Relaxed surfaces of AlGeO3 (P-31m)

Miller indices refer to the conventional cell with roughly a = 4.8 Å, c = 5.8 Å. A slab's termination, or an adsorbate's site, needn't be the most stable one. Unless it was free, the lattice is the bulk crystal's, which may come from another functional.

A (21-33) slab (18 Al, 18 Ge and 54 O atoms), relaxed in PBEsol with the first 36 atoms held:
90
Lattice="7.5404 0 0 1.5523 12.7068 0 0 0 26.1667" pbc="T T F"
O 6.474 10.617 10.961
Ge 1.815 0.699 11.091
O 2.841 2.168 11.111
O 6.474 7.748 11.385
Ge 7.499 9.217 11.404
O 4.393 12.006 11.534
Al 4.657 2.195 11.656
O 6.533 5.048 11.855
O 4.334 9.285 11.864
Al 6.209 12.138 12.064
O 6.474 2.327 12.185
Ge 3.368 5.116 12.315
O 4.393 6.584 12.334
Ge 7.499 0.926 12.628
O 8.026 12.164 12.608
O 4.393 3.715 12.758
Al 6.209 6.611 12.879
O 4.334 0.994 13.088
O 8.085 9.464 13.079
Al 6.209 3.847 13.287
O 8.026 6.743 13.409
Ge 4.92 9.532 13.539
O 5.945 11.001 13.558
O 0.485 3.874 13.832
Ge 1.511 5.342 13.852
O 5.945 8.132 13.982
Al 7.762 11.027 14.103
O 0.545 1.173 14.302
O 5.886 5.41 14.312
Al 7.762 8.264 14.511
O 2.038 11.159 14.632
Ge 4.92 1.241 14.762
O 5.945 2.71 14.782
O 2.038 8.29 15.056
Ge 3.063 9.759 15.075
O 7.498 12.548 15.205
O 3.957 9.962 6.791
O 1.577 0.249 6.887
Al 3.851 11.549 7.455
O 3.528 7.055 7.665
Ge 3.624 8.732 7.969
Al 1.467 1.447 8.138
O 0.448 2.942 8.185
O 2.506 4.49 8.392
O 3.184 1.876 8.548
O 1.996 9.31 8.565
Ge 4.628 0.503 8.81
Ge 0.695 4.581 8.781
O 1.064 6.496 8.92
O 4.808 11.64 8.926
Al 3.108 6.071 9.125
O 4.698 8.992 9.43
O 0.971 0.539 9.585
Al 3.214 3.284 9.651
O 4.941 6.127 9.718
Ge 1.368 8.132 9.723
O 4.986 3.35 10.091
Ge 6.059 4.804 10.149
O 2.844 7.408 10.41
Al 4.761 10.539 10.4
O 4.92 0.649 10.661
O 2.759 4.796 10.679
Al 4.619 7.724 10.853
Al 7.8 2.734 15.314
O 2.119 5.662 15.487
O 7.499 9.809 15.506
O 2.034 3.05 15.756
Al 1.67 12.626 15.767
Ge 6.36 5.654 16.018
O 7.433 7.108 16.076
Ge 3.511 2.326 16.444
O 7.477 4.331 16.449
Al 1.665 7.175 16.516
O 3.907 9.919 16.581
O 0.18 1.466 16.737
Al 1.77 4.387 17.042
O 3.814 3.962 17.246
O 1.623 11.525 17.24
Ge 4.183 5.877 17.386
Ge 7.79 9.955 17.357
O 2.882 1.149 17.602
O 1.694 8.582 17.619
O 2.372 5.969 17.775
O 4.43 7.516 17.982
Al 3.411 9.011 18.029
Ge 1.255 1.726 18.197
O 1.351 3.404 18.502
Al 2.58 11.616 18.711
O 3.302 10.209 19.28
O 0.921 0.497 19.376
